Relaxed crystal structures

Ti6SnBi (Pm-3), relaxed in PBEsol:
{"group": "Pm-3", "cell": {"a": 5.206}, "sites": [["Ti", "6f", 0.2467, 0, 0.5], ["Sn", "1a", 0, 0, 0], ["Bi", "1b", 0.5, 0.5, 0.5]]}
